Relaxed point defects in Sb2SO8 (P-1)

Each is one defect in a periodic cell, named by the atoms that it adds and removes. Nearby atoms may have rearranged, and its site needn't be the most stable one. Unless it was free, the lattice is the bulk crystal's, which may come from another functional.

One O vacancy (O63S8Sb16, charge +2), loosely relaxed in r2SCAN:
87
Lattice="0.0006 10.1276 0.1536 0.3542 -0.0624 -11.1883 -10.1281 5.0636 0.0707" pbc="T T T"
Sb 0.355 5.005 -11.105
Sb -7.235 7.532 -11.071
Sb -7.224 12.583 -10.978
Sb -9.76 15.12 -10.945
O -1.267 0.848 -10.752
O -6.327 5.916 -10.655
O -0.564 3.404 -10.553
O -1.278 5.925 -10.649
O -5.616 3.401 -10.535
O -5.621 8.464 -10.46
O -6.311 10.979 -10.516
O -0.582 8.47 -10.448
O -2.88 2.4 -9.165
O -9.085 5.273 -9.062
O -4.044 5.289 -9.098
O -7.993 7.468 -9.057
O -3.035 7.515 -9.102
O -9.097 10.345 -9.019
O -3.91 10.31 -9.041
O -7.992 12.53 -8.986
S -8.555 6.375 -8.258
S -3.572 6.416 -8.29
S -8.548 11.424 -8.193
S -3.378 11.395 -8.217
O -4.703 6.904 -7.457
O -7.458 5.853 -7.389
O -2.48 5.943 -7.401
O -9.657 6.913 -7.427
O -7.459 10.865 -7.351
O -2.245 10.881 -7.393
O -4.458 11.899 -7.34
O -9.633 11.966 -7.343
O -1.653 3.606 -6.36
O -6.48 8.581 -6.176
O -6.361 13.286 -6.198
O -1.304 8.521 -6.101
O -8.986 9.084 -5.912
O -3.891 9.212 -5.936
O -4.138 4.202 -5.771
Sb -0.148 2.718 -5.706
Sb -7.159 4.711 -5.679
O -8.94 14.279 -5.739
Sb -2.503 5.169 -5.492
Sb -4.955 7.665 -5.506
Sb -2.252 10.07 -5.463
Sb -7.397 10.106 -5.423
Sb -4.755 12.5 -5.378
Sb -9.921 12.602 -5.376
O -0.567 0.94 -5.189
O -0.813 5.944 -5.069
O -6.224 6.184 -4.985
O -5.759 10.949 -4.894
O -3.474 6.681 -4.802
O -8.368 11.649 -4.762
O -3.109 11.698 -4.808
O -0.2 3.234 -3.7
O -7.278 4.087 -3.703
O -2.387 4.275 -3.594
O -5.109 3.028 -3.537
O -0.061 8.217 -3.491
O -5.205 8.279 -3.525
O -7.439 9.244 -3.533
O -2.234 9.323 -3.539
S -6.224 3.596 -2.758
S -1.268 3.741 -2.778
S -6.315 8.765 -2.676
S -1.165 8.757 -2.668
O -1.764 2.608 -1.988
O -5.749 4.729 -1.959
O -0.692 4.806 -1.96
O -6.829 7.641 -1.877
O -1.748 7.662 -1.884
O -0.638 9.845 -1.841
O -5.825 9.869 -1.849
O -6.834 12.666 -1.786
O -9.198 6.653 -0.48
O -4.142 6.65 -0.522
O -3.431 4.143 -0.398
O -3.448 9.202 -0.373
O -9.196 11.722 -0.413
O -4.141 11.723 -0.431
O -8.499 9.21 -0.301
O -8.487 14.263 -0.197
Sb -2.525 2.528 0.022
Sb -5.061 5.058 0.06
Sb -2.545 7.598 0.106
Sb -5.055 10.124 0.152

One O vacancy (O63S8Sb16, charge +1, atomic moments summing to 0.8 μB), loosely relaxed in r2SCAN:
87
Lattice="0.0006 10.1276 0.1536 0.3542 -0.0624 -11.1883 -10.1281 5.0636 0.0707" pbc="T T T"
Sb -2.167 2.464 -11.143
Sb 0.344 5.008 -11.078
Sb -2.179 7.53 -11.059
O -1.254 0.853 -10.723
O -6.335 5.915 -10.699
O -5.639 3.406 -10.552
O -1.268 5.936 -10.559
O -6.323 10.986 -10.561
O -0.568 3.408 -10.505
O -5.632 8.467 -10.481
O -0.574 8.476 -10.447
O -2.906 2.388 -9.166
O -9.005 5.233 -9.15
O -4.04 5.266 -9.109
O -7.963 7.452 -9.11
O -3.017 7.485 -9.08
O -3.947 10.304 -9.056
O -9.041 10.353 -9.026
O -8.013 12.573 -9.04
S -8.547 6.355 -8.317
S -3.544 6.37 -8.279
S -3.405 11.379 -8.219
S -8.519 11.46 -8.215
O -9.663 6.877 -7.537
O -4.676 6.859 -7.452
O -7.445 5.843 -7.435
O -2.452 5.863 -7.415
O -2.288 10.851 -7.404
O -7.388 10.956 -7.4
O -4.49 11.888 -7.356
O -9.605 11.984 -7.363
O -1.498 3.508 -6.166
O -6.348 13.342 -6.209
O -1.332 8.486 -6.109
O -6.501 8.554 -6.144
O -9.051 9.347 -5.999
O -3.904 9.188 -5.949
O -4.065 4.166 -5.837
O -8.974 14.315 -5.762
Sb -7.2 4.742 -5.694
Sb 0.107 2.637 -5.578
Sb -2.421 5.087 -5.469
Sb -4.946 7.632 -5.511
Sb -7.403 10.147 -5.468
Sb -2.273 10.057 -5.446
Sb -4.759 12.515 -5.395
Sb -9.926 12.617 -5.372
O -0.673 0.877 -5.118
O -0.81 5.983 -4.986
O -6.198 6.155 -4.985
O -5.771 10.965 -4.919
O -3.461 6.619 -4.845
O -8.323 11.747 -4.796
O -3.185 11.654 -4.773
O -7.306 4.123 -3.697
O -5.131 3.066 -3.568
O -0.167 3.302 -3.541
O -2.396 4.288 -3.53
O -0.081 8.237 -3.474
O -5.201 8.271 -3.53
O -2.304 9.236 -3.519
O -7.429 9.269 -3.548
S -6.242 3.62 -2.778
S -1.278 3.769 -2.704
S -1.204 8.741 -2.658
S -6.315 8.773 -2.699
O -5.753 4.737 -1.963
O -1.786 2.623 -1.924
O -6.838 7.651 -1.896
O -5.814 9.869 -1.862
O -0.796 4.86 -1.844
O -1.731 7.634 -1.844
O -0.717 9.858 -1.838
O -6.834 12.674 -1.81
O -4.127 6.644 -0.512
O -9.205 6.654 -0.516
O -3.433 4.142 -0.36
O -9.21 11.715 -0.417
O -4.132 11.718 -0.425
O -8.524 9.206 -0.322
O -3.446 9.194 -0.341
O -8.51 14.254 -0.295
Sb -5.065 5.057 0.058
Sb -7.598 7.598 0.089
Sb -5.061 10.124 0.139
Sb -7.596 12.653 0.175
Sb -10.119 15.181 0.212

One Sb vacancy (O64S8Sb15, charge -5), loosely relaxed in r2SCAN:
87
Lattice="0.0006 10.1276 0.1536 0.3542 -0.0624 -11.1883 -10.1281 5.0636 0.0707" pbc="T T T"
Sb 0.335 0.067 -11.162
Sb -2.24 2.456 -11.081
Sb -4.806 5.091 -11.032
O -1.138 5.957 -10.701
O -5.62 3.332 -10.557
O -6.348 10.942 -10.65
O -1.405 0.854 -10.496
O -0.715 3.472 -10.47
O -0.536 8.531 -10.486
O -6.218 6.027 -10.393
O -5.243 8.437 -10.224
O -3 2.539 -9.051
O -9.073 5.311 -9.067
O -3.766 5.265 -9.066
O -2.765 7.489 -9.058
O -8.13 7.593 -8.968
O -9.041 10.317 -9
O -3.885 10.396 -8.948
O -7.997 12.527 -8.949
S -3.346 6.398 -8.274
S -8.564 6.453 -8.279
S -8.53 11.398 -8.189
S -3.456 11.498 -8.142
O -4.476 6.899 -7.467
O -7.437 5.876 -7.428
O -2.248 5.91 -7.374
O -9.659 11.903 -7.354
O -9.72 6.766 -7.334
O -7.433 10.898 -7.319
O -2.322 11.06 -7.27
O -4.606 11.937 -7.304
O -6.455 3.45 -6.164
O -1.388 3.444 -6.148
O -3.934 4.111 -6.057
O -6.453 8.52 -6.127
O -1.379 8.522 -6.132
O -3.928 9.199 -6.016
O -9.024 9.172 -5.868
O -9.007 14.233 -5.875
Sb -7.422 5.059 -5.575
Sb -4.885 2.511 -5.541
Sb 0.169 2.47 -5.539
Sb -2.355 5.032 -5.52
Sb -4.877 7.595 -5.501
Sb 0.178 7.553 -5.501
Sb -7.41 10.07 -5.396
Sb -2.355 10.096 -5.444
O -5.811 5.957 -5.102
O -0.781 0.865 -5.025
O -0.775 5.953 -4.984
O -3.32 6.621 -4.891
O -5.827 11.023 -4.943
O -8.382 6.609 -4.845
O -8.381 11.678 -4.807
O -3.327 11.671 -4.757
O -7.405 4.23 -3.653
O -2.461 4.154 -3.668
O -5.179 3.225 -3.617
O -0.232 3.166 -3.574
O -0.101 8.255 -3.584
O -5.117 8.361 -3.636
O -2.384 9.132 -3.618
O -7.4 9.252 -3.543
S -6.307 3.73 -2.783
S -1.363 3.666 -2.767
S -6.274 8.676 -2.691
S -1.25 8.695 -2.745
O -1.943 2.575 -1.983
O -5.797 4.811 -1.972
O -0.943 4.8 -1.975
O -6.709 7.537 -2.002
O -1.707 7.526 -1.989
O -5.765 9.818 -1.904
O -0.821 9.797 -1.94
O -6.84 12.73 -1.868
O -9.595 6.692 -0.747
O -3.993 6.594 -0.572
O -8.619 9.101 -0.578
O -3.304 9.212 -0.546
O -4.172 11.663 -0.402
O -9.217 11.798 -0.413
O -3.571 4.108 -0.34
O -8.488 14.314 -0.166
Sb -2.468 7.61 0.04
Sb -10.03 10.039 0.061
Sb -5.045 9.999 0.119
Sb -7.595 12.659 0.186

One Sb vacancy (O64S8Sb15, charge -4, atomic moments summing to 0.9 μB), loosely relaxed in r2SCAN:
87
Lattice="0.0006 10.1276 0.1536 0.3542 -0.0624 -11.1883 -10.1281 5.0636 0.0707" pbc="T T T"
Sb -2.268 2.452 -11.095
Sb -9.768 5.148 -11.104
Sb -4.772 5.114 -11.078
O -1.14 5.958 -10.676
O -1.381 0.854 -10.562
O -6.349 10.954 -10.635
O -5.664 3.418 -10.528
O -0.735 3.446 -10.463
O -6.198 6.136 -10.527
O -0.504 8.531 -10.515
O -5.306 8.422 -10.172
O -3.006 2.509 -9.08
O -9.062 5.332 -9.106
O -3.816 5.287 -9.102
O -2.773 7.493 -9.066
O -8.116 7.6 -8.963
O -9.053 10.313 -9.009
O -3.906 10.373 -8.967
O -8.005 12.517 -8.977
S -3.366 6.402 -8.285
S -8.558 6.459 -8.28
S -8.539 11.398 -8.193
S -3.471 11.476 -8.155
O -4.489 6.907 -7.476
O -7.436 5.865 -7.441
O -2.276 5.883 -7.401
O -9.661 11.913 -7.365
O -9.718 6.766 -7.347
O -7.442 10.894 -7.332
O -2.336 11.029 -7.295
O -4.612 11.93 -7.32
O -6.46 3.448 -6.166
O -1.39 3.441 -6.141
O -6.458 8.516 -6.12
O -1.383 8.514 -6.112
O -3.937 4.111 -6.046
O -3.93 9.196 -6.001
O -9.027 9.177 -5.871
O -9.011 14.237 -5.872
Sb -7.425 5.06 -5.58
Sb -4.893 2.507 -5.547
Sb 0.178 2.473 -5.547
Sb -2.352 5.034 -5.52
Sb -4.884 7.592 -5.494
Sb -7.413 10.067 -5.392
Sb -2.352 10.097 -5.443
Sb -9.943 12.622 -5.424
O -5.811 5.952 -5.101
O -0.775 0.871 -5.038
O -0.769 5.955 -4.992
O -8.377 6.613 -4.852
O -3.318 6.624 -4.897
O -5.826 11.019 -4.948
O -8.376 11.68 -4.806
O -3.325 11.679 -4.775
O -5.177 3.215 -3.607
O -0.219 3.158 -3.565
O -7.396 4.235 -3.64
O -2.432 4.182 -3.639
O -0.095 8.264 -3.567
O -5.12 8.363 -3.624
O -2.371 9.166 -3.59
O -7.401 9.263 -3.531
S -6.299 3.731 -2.779
S -1.342 3.663 -2.755
S -6.279 8.67 -2.691
S -1.236 8.719 -2.732
O -1.934 2.572 -1.972
O -5.785 4.815 -1.963
O -6.722 7.53 -2.007
O -1.7 7.559 -1.959
O -0.891 4.778 -1.938
O -5.775 9.799 -1.867
O -0.799 9.822 -1.92
O -6.833 12.739 -1.842
O -9.529 6.706 -0.801
O -3.975 6.619 -0.578
O -3.324 9.214 -0.483
O -3.568 4.109 -0.366
O -8.644 8.985 -0.439
O -9.169 11.704 -0.443
O -4.203 11.66 -0.374
O -8.489 14.299 -0.185
Sb -2.445 7.617 0.055
Sb -10.067 10.013 0.11
Sb -5.067 9.978 0.133
Sb -7.593 12.659 0.185

One S vacancy (O64S7Sb16, charge -6), loosely relaxed in r2SCAN:
87
Lattice="0.0006 10.1276 0.1536 0.3542 -0.0624 -11.1883 -10.1281 5.0636 0.0707" pbc="T T T"
Sb -2.108 2.429 -11.114
Sb -7.216 12.644 -10.984
O -1.179 5.911 -10.859
O -1.258 0.801 -10.653
O -6.25 5.978 -10.66
O -6.273 11.022 -10.61
O -5.586 3.438 -10.512
O -0.563 3.447 -10.546
O -5.459 8.461 -10.535
O -0.517 8.465 -10.489
Sb -9.56 5.045 -10.377
Sb -7.282 7.614 -10.428
O -3.031 2.403 -9.17
O -3.937 5.403 -9.16
O -2.593 7.44 -9.231
O -4.082 10.342 -9.14
O -9.158 10.373 -9.073
O -7.917 12.45 -9.014
O -8.847 4.78 -8.716
O -7.606 8.023 -8.686
S -3.311 6.482 -8.37
S -3.592 11.4 -8.256
S -8.56 11.397 -8.222
O -0.204 2.05 -8.107
O -4.255 7.299 -7.658
O -2.334 5.821 -7.487
O -7.517 10.84 -7.356
O -2.552 10.8 -7.419
O -4.701 11.923 -7.437
O -9.657 11.981 -7.424
O -6.126 6.031 -6.923
Sb 0.059 2.355 -6.333
O -1.584 3.46 -6.167
O -1.432 8.468 -6.177
O -6.569 8.543 -6.1
O -6.565 13.469 -5.954
O -4.09 4.104 -5.879
O -9.217 9.202 -5.935
O -4.082 9.051 -5.828
O -8.971 14.263 -5.792
Sb -7.325 5.141 -5.695
Sb -5.168 7.31 -5.64
Sb -2.426 5.007 -5.484
Sb 0.158 7.603 -5.512
Sb -2.475 9.992 -5.48
O -8.509 6.658 -5.37
Sb -7.58 10 -5.387
Sb -4.99 12.565 -5.373
O -0.904 0.889 -5.329
O -0.885 6.043 -5.002
O -3.489 6.544 -5.002
O -5.969 10.968 -4.962
O -8.484 11.632 -4.782
O -3.433 11.602 -4.823
O -6.12 6.045 -4.423
O -0.224 3.089 -3.635
O -5.231 8.347 -3.575
O -0.098 8.333 -3.584
O -5.21 3.12 -3.536
O -7.453 4.089 -3.504
O -2.366 4.261 -3.498
O -7.495 9.259 -3.461
O -2.356 9.255 -3.548
S -1.2 3.65 -2.776
S -6.325 3.659 -2.721
S -6.315 8.723 -2.679
S -1.183 8.849 -2.717
O -0.62 4.751 -1.952
O -1.668 7.645 -1.959
O -1.774 2.593 -1.893
O -5.766 4.749 -1.895
O -5.802 9.926 -1.908
O -0.722 9.904 -1.895
O -6.768 7.674 -1.83
O -6.757 12.656 -1.701
O -4.014 6.627 -0.594
O -3.396 9.204 -0.46
O -9.114 11.694 -0.478
O -4.072 11.711 -0.479
O -3.432 4.1 -0.309
O -8.431 9.145 -0.316
O -8.537 14.272 -0.187
O -9.15 6.671 -0.045
Sb -2.402 7.629 -0.031
Sb -5.051 10.117 0
Sb -5.031 5.111 0.067
Sb -10.036 10.088 0.065

One S vacancy (O64S7Sb16, charge -5, atomic moments summing to 0.9 μB), loosely relaxed in r2SCAN:
87
Lattice="0.0006 10.1276 0.1536 0.3542 -0.0624 -11.1883 -10.1281 5.0636 0.0707" pbc="T T T"
Sb -2.151 2.469 -11.15
Sb -7.223 12.637 -10.955
O -1.195 5.923 -10.88
O -1.317 0.835 -10.691
O -6.277 5.992 -10.632
O -6.286 11.022 -10.568
O -5.595 3.448 -10.513
O -0.591 3.46 -10.545
Sb -9.657 5.09 -10.467
Sb -7.296 7.642 -10.463
O -5.471 8.474 -10.524
O -0.54 8.482 -10.486
O -3.007 2.41 -9.17
O -3.939 5.385 -9.178
O -2.606 7.436 -9.241
O -4.055 10.346 -9.144
O -9.151 10.411 -9.092
O -7.969 12.532 -8.987
O -7.686 8.012 -8.726
O -9.206 5.052 -8.632
S -3.313 6.464 -8.387
S -3.57 11.403 -8.256
S -8.571 11.422 -8.217
O -0.076 1.858 -8.049
O -4.263 7.262 -7.663
O -2.317 5.796 -7.525
O -2.525 10.809 -7.415
O -7.515 10.863 -7.372
O -4.68 11.918 -7.434
O -9.675 11.978 -7.411
O -6.148 6.005 -6.885
O -1.522 3.424 -6.272
Sb 0.109 2.313 -6.227
O -1.407 8.463 -6.161
O -6.527 3.328 -6.08
O -6.55 8.519 -6.111
O -9.179 9.162 -5.968
O -4.036 4.064 -5.897
O -4.065 9.032 -5.832
O -8.928 14.248 -5.803
Sb -7.28 5.108 -5.599
Sb -5.142 7.287 -5.64
Sb -2.381 4.981 -5.541
Sb -2.462 9.975 -5.478
Sb -7.548 9.985 -5.398
Sb -4.958 12.54 -5.369
Sb -9.945 12.659 -5.434
O -0.88 0.863 -5.306
O -8.473 6.628 -5.272
O -3.443 6.523 -5.06
O -0.843 6.003 -5.045
O -5.935 10.942 -4.971
O -8.458 11.611 -4.794
O -3.396 11.592 -4.814
O -6.051 6.037 -4.379
O -0.207 3.07 -3.656
O -2.341 4.24 -3.559
O -0.083 8.31 -3.571
O -5.22 8.359 -3.559
O -5.219 3.11 -3.513
O -7.456 4.096 -3.524
O -7.488 9.256 -3.47
O -2.325 9.274 -3.534
S -1.19 3.643 -2.805
S -6.335 3.661 -2.714
S -6.31 8.731 -2.674
S -1.166 8.836 -2.706
O -0.62 4.744 -1.98
O -1.674 7.639 -1.955
O -1.779 2.596 -1.918
O -5.805 4.757 -1.886
O -5.82 9.941 -1.896
O -0.684 9.873 -1.866
O -6.77 7.684 -1.819
O -6.817 12.679 -1.696
O -4.05 6.652 -0.591
O -3.404 9.221 -0.466
O -9.132 11.725 -0.461
O -4.111 11.735 -0.489
O -3.461 4.134 -0.353
O -8.451 9.162 -0.354
O -9.179 6.688 -0.081
Sb -2.432 7.637 -0.039
Sb -5.062 10.127 0.005
O -8.533 14.305 -0.042
Sb -5.06 5.133 0.066
Sb -10.05 10.1 0.051

One interstitial O atom (O65S8Sb16, charge -2), loosely relaxed in r2SCAN:
89
Lattice="0.0006 10.1276 0.1536 0.3542 -0.0624 -11.1883 -10.1281 5.0636 0.0707" pbc="T T T"
Sb -7.233 7.56 -11.06
Sb 0.339 5.008 -11.03
Sb -7.39 12.862 -10.972
O -1.166 0.793 -10.891
O -6.412 11.14 -10.816
O -6.252 5.961 -10.74
O -5.598 3.437 -10.635
O -1.32 5.923 -10.646
O -0.551 3.387 -10.485
O -0.629 8.474 -10.506
O -5.696 8.586 -10.435
O -8.267 14.203 -9.805
O -2.944 2.41 -9.195
O -3.982 5.284 -9.154
O -7.847 7.537 -9.094
O -2.982 7.504 -9.126
O -4.067 10.367 -9.07
O -9.16 10.183 -8.96
O -9.571 5.813 -8.863
O -7.703 12.137 -8.847
S -3.486 6.383 -8.322
S -8.599 6.615 -8.207
S -3.505 11.439 -8.241
S -8.494 11.205 -8.123
O -7.544 5.859 -7.467
O -2.37 5.882 -7.48
O -4.604 6.878 -7.491
O -2.394 10.884 -7.441
O -4.597 11.965 -7.408
O -9.32 7.525 -7.288
O -7.525 10.482 -7.26
O -9.573 11.84 -7.329
O -6.447 3.446 -6.226
O -1.39 8.502 -6.157
O -1.359 3.475 -6.099
O -3.911 4.129 -6.082
O -3.974 9.182 -6.001
O -6.516 8.487 -5.947
O -9.015 14.251 -5.895
Sb -4.87 2.533 -5.581
Sb -7.422 5.031 -5.559
Sb -2.342 5.055 -5.535
Sb -4.895 7.564 -5.509
Sb -2.359 10.079 -5.511
Sb -9.923 7.591 -5.362
O -9.085 9.293 -5.42
Sb -9.939 12.647 -5.415
Sb -7.409 10.118 -5.286
O -0.742 0.868 -5.241
O -5.802 5.923 -5.126
O -0.798 6.02 -4.985
O -3.324 6.63 -4.9
O -5.788 11.036 -4.919
O -3.284 11.693 -4.888
O -8.38 6.568 -4.791
O -8.335 11.778 -4.777
O -5.046 3.274 -3.67
O -7.302 4.209 -3.662
O -2.327 4.25 -3.582
O -0.168 8.33 -3.555
O -2.418 9.268 -3.615
O -0.159 3.106 -3.465
O -5.143 8.223 -3.505
O -7.349 9.294 -3.398
S -6.195 3.702 -2.818
S -1.268 3.704 -2.708
S -1.293 8.82 -2.734
S -6.2 8.759 -2.638
O -5.687 4.834 -2.009
O -1.856 2.597 -1.942
O -0.755 4.783 -1.868
O -1.813 7.681 -1.942
O -5.64 9.871 -1.873
O -0.892 9.94 -1.919
O -6.638 12.708 -1.879
O -6.709 7.664 -1.808
O -8.686 14.111 -1.074
O -4.106 6.653 -0.599
O -9.132 6.638 -0.477
O -3.374 4.115 -0.362
O -8.552 9.2 -0.359
O -4.093 11.742 -0.432
O -3.542 9.213 -0.281
O -9.285 11.755 -0.259
Sb -2.459 2.471 0.034
Sb -5.007 5.057 -0.01
Sb -2.547 7.63 0.06
Sb -5.14 10.234 0.124
Sb -9.932 15.064 0.185

One interstitial O atom (O65S8Sb16, charge -1, atomic moments summing to 0.9 μB), loosely relaxed in r2SCAN:
89
Lattice="0.0006 10.1276 0.1536 0.3542 -0.0624 -11.1883 -10.1281 5.0636 0.0707" pbc="T T T"
Sb -7.228 7.558 -11.062
Sb -9.769 10.078 -10.98
O -1.229 0.822 -10.855
O -6.253 5.972 -10.723
O -6.37 11.089 -10.689
O -5.579 3.427 -10.638
O -1.273 5.942 -10.618
O -0.554 3.4 -10.509
O -0.574 8.478 -10.492
O -5.668 8.555 -10.434
O -8.131 4.177 -10.19
O -2.934 2.422 -9.195
O -3.971 5.285 -9.159
O -7.945 7.512 -9.114
O -2.954 7.5 -9.118
O -4.008 10.355 -9.073
O -9.115 10.197 -8.985
O -9.518 5.636 -8.948
O -7.895 12.3 -8.903
S -3.476 6.38 -8.314
S -8.642 6.534 -8.242
S -3.478 11.441 -8.236
S -8.53 11.263 -8.142
O -7.563 5.842 -7.484
O -2.373 5.866 -7.469
O -4.597 6.883 -7.496
O -9.506 7.335 -7.354
O -2.369 10.904 -7.42
O -4.583 11.956 -7.413
O -7.466 10.647 -7.31
O -9.631 11.805 -7.317
O -6.458 3.438 -6.203
O -1.388 3.464 -6.082
O -1.396 8.495 -6.103
O -3.932 4.132 -6.047
O -6.503 8.494 -6.005
O -3.963 9.187 -5.977
O -9.023 14.239 -5.883
Sb -4.875 2.519 -5.581
Sb -7.432 5.027 -5.554
O -9.064 9.264 -5.619
Sb -2.353 5.053 -5.511
Sb -4.899 7.567 -5.508
Sb -2.353 10.088 -5.481
Sb -9.938 7.59 -5.382
Sb -9.944 12.63 -5.394
Sb -7.413 10.112 -5.343
O -0.745 0.87 -5.166
O -5.817 5.927 -5.117
O -0.795 5.998 -4.957
O -3.33 6.634 -4.893
O -5.797 11.024 -4.933
O -3.292 11.693 -4.863
O -8.377 6.589 -4.82
O -8.346 11.746 -4.767
O -5.09 3.222 -3.633
O -7.331 4.194 -3.632
O -2.332 4.253 -3.553
O -2.389 9.272 -3.558
O -0.124 3.18 -3.488
O -5.168 8.231 -3.502
O -0.138 8.321 -3.51
O -7.37 9.298 -3.431
S -6.217 3.694 -2.797
S -1.244 3.727 -2.705
S -1.27 8.805 -2.699
S -6.237 8.762 -2.647
O -5.709 4.817 -1.984
O -1.79 2.603 -1.926
O -0.741 4.816 -1.862
O -1.778 7.673 -1.895
O -5.692 9.867 -1.851
O -0.843 9.925 -1.87
O -6.756 7.662 -1.822
O -6.687 12.7 -1.833
O -8.609 14.195 -0.985
O -4.093 6.666 -0.573
O -9.156 6.654 -0.495
O -3.384 4.147 -0.392
O -8.527 9.21 -0.352
O -4.111 11.743 -0.443
O -3.493 9.214 -0.299
O -9.236 11.757 -0.343
Sb -2.491 2.51 0.029
Sb -5.015 5.079 0.009
Sb -2.524 7.627 0.088
Sb -5.097 10.197 0.137
Sb -7.66 12.822 0.168
Sb -10.03 15.14 0.187

One interstitial Sb atom (O64S8Sb17, charge +5), loosely relaxed in r2SCAN:
89
Lattice="0.0006 10.1276 0.1536 0.3542 -0.0624 -11.1883 -10.1281 5.0636 0.0707" pbc="T T T"
Sb -4.688 5.021 -11.104
Sb -4.711 10.122 -11.035
O -1.398 6.005 -10.731
O -0.946 1.154 -10.638
O -6.348 5.896 -10.579
O -6.39 10.913 -10.614
O -5.519 3.395 -10.483
O -0.835 3.756 -10.4
O -0.66 8.439 -10.399
O -5.566 8.509 -10.381
Sb -9.626 7.527 -10.17
O -2.918 2.447 -9.296
O -9.033 5.099 -9.151
O -3.909 5.248 -9.218
O -9.183 10.467 -9.186
O -8.019 12.606 -9.174
O -3.002 7.516 -9.138
O -3.991 10.393 -9.137
O -8.147 7.344 -8.925
S -3.466 6.351 -8.325
S -8.561 11.528 -8.304
S -3.482 11.471 -8.256
S -8.583 6.02 -8.106
O -7.473 10.888 -7.568
O -2.342 5.852 -7.527
O -4.61 6.792 -7.525
O -2.371 10.951 -7.465
O -4.568 12.044 -7.487
O -9.618 12.089 -7.485
O -7.382 5.648 -7.427
O -9.732 6.526 -7.368
O -6.459 3.439 -6.079
O -1.392 3.393 -6.077
O -6.453 8.456 -6.139
O -1.371 8.519 -6.084
O -3.939 4.135 -5.999
O -9.002 9.102 -6.028
O -3.923 9.179 -6.011
O -8.995 14.284 -5.732
Sb -4.87 2.5 -5.564
Sb -4.851 7.549 -5.556
Sb -7.41 10.079 -5.585
Sb -2.333 5.038 -5.548
Sb -2.346 10.1 -5.466
Sb -9.942 7.543 -5.367
Sb -9.933 12.63 -5.422
Sb -7.372 4.999 -5.342
O -0.707 5.909 -5.086
O -5.797 10.97 -5.092
O -0.773 0.867 -4.999
O -5.783 5.967 -4.947
O -3.259 6.649 -4.932
O -8.346 11.664 -4.922
O -8.332 6.635 -4.828
O -3.301 11.682 -4.83
O -7.381 9.375 -3.561
O -5.108 3.231 -3.536
O -7.382 4.165 -3.461
O -2.268 4.213 -3.456
O -5.142 8.337 -3.519
O -2.382 9.267 -3.48
O -0.031 3.192 -3.44
O -0.165 8.19 -3.442
S -6.276 8.842 -2.788
S -6.206 3.69 -2.701
S -1.148 3.745 -2.675
S -1.289 8.719 -2.694
O -6.911 7.623 -2.046
O -0.596 4.875 -1.858
O -5.777 4.818 -1.842
O -1.798 7.663 -1.786
O -5.874 9.806 -1.757
O -0.764 9.882 -1.836
O -1.566 2.639 -1.723
O -6.661 12.665 -1.724
O -4.219 11.733 -0.639
O -9.041 11.821 -0.64
O -3.434 4.248 -0.549
O -4.307 6.765 -0.541
O -9.124 6.55 -0.376
O -8.366 14.282 -0.351
O -3.384 9.379 -0.287
Sb -2.778 2.572 -0.071
Sb -7.222 7.589 -0.136
Sb -0.045 5.457 -0.008
Sb -10.094 14.884 0.048
Sb -2.706 7.659 0.101
O -8.795 8.91 0.102
Sb -7.435 12.688 0.163

One interstitial Sb atom (O64S8Sb17, charge +3), loosely relaxed in r2SCAN:
89
Lattice="0.0006 10.1276 0.1536 0.3542 -0.0624 -11.1883 -10.1281 5.0636 0.0707" pbc="T T T"
Sb -7.226 12.588 -10.988
O -1.274 0.837 -10.716
O -1.248 5.905 -10.66
O -6.291 5.934 -10.644
O -5.62 3.397 -10.535
O -0.51 3.383 -10.54
O -0.589 8.447 -10.479
O -6.254 10.982 -10.503
O -5.626 8.512 -10.348
O -2.964 2.404 -9.218
O -8.967 5.354 -9.207
O -2.981 7.486 -9.166
O -4.03 5.262 -9.14
O -9.034 10.299 -9.08
O -3.967 10.297 -9.083
O -7.801 7.503 -9.026
O -7.995 12.515 -9.006
S -3.505 6.375 -8.361
S -8.485 6.35 -8.269
Sb -5.833 8.911 -8.197
S -8.571 11.403 -8.233
S -3.453 11.447 -8.226
O -4.694 7.006 -7.585
O -9.597 6.91 -7.504
O -7.411 5.79 -7.431
O -2.497 5.916 -7.421
O -7.454 10.821 -7.383
O -2.362 10.898 -7.409
O -9.654 11.887 -7.389
O -4.601 11.884 -7.42
O -1.415 3.389 -6.174
O -6.451 8.459 -6.155
O -6.504 3.387 -6.142
O -1.47 8.466 -6.112
O -3.976 4.095 -5.999
O -4.003 9.098 -6.039
O -9.007 9.13 -5.945
O -9.056 14.22 -5.901
Sb 0.151 2.448 -5.549
Sb -7.464 4.967 -5.485
Sb -2.357 4.962 -5.495
Sb 0.11 7.568 -5.478
Sb -2.389 10.058 -5.466
Sb -4.873 7.476 -5.352
Sb -4.924 12.606 -5.389
Sb -7.539 10.139 -5.346
O -0.781 0.827 -5.14
O -0.753 5.895 -5.099
O -5.848 5.888 -4.989
O -5.844 10.916 -5.037
O -8.376 6.599 -4.904
O -3.29 6.573 -4.826
O -3.364 11.625 -4.833
O -8.424 11.729 -4.748
O -5.209 3.12 -3.569
O -0.088 3.171 -3.593
O -7.431 4.162 -3.555
O -2.318 4.185 -3.565
O -5.166 8.294 -3.49
O -0.154 8.264 -3.53
O -7.43 9.205 -3.494
O -2.394 9.256 -3.527
S -1.189 3.676 -2.756
S -6.307 3.648 -2.741
S -6.298 8.75 -2.662
S -1.27 8.752 -2.704
O -1.696 2.555 -1.941
O -5.784 4.764 -1.932
O -0.669 4.779 -1.93
O -1.77 7.611 -1.905
O -0.774 9.848 -1.859
O -6.748 7.616 -1.841
O -5.84 9.882 -1.844
O -6.813 12.666 -1.755
O -9.237 6.631 -0.573
O -4.161 6.65 -0.516
O -4.091 11.761 -0.512
O -3.393 4.15 -0.403
O -3.456 9.173 -0.415
O -9.154 11.687 -0.438
O -8.435 9.193 -0.293
O -8.503 14.262 -0.226
Sb -2.469 2.538 -0.008
Sb -5.052 5.022 0.014
Sb -7.638 7.515 0.046
Sb -2.519 7.559 0.036
Sb -5.003 10.183 0.028
Sb -10.11 10.11 0.114
Sb -0.028 10.09 0.1
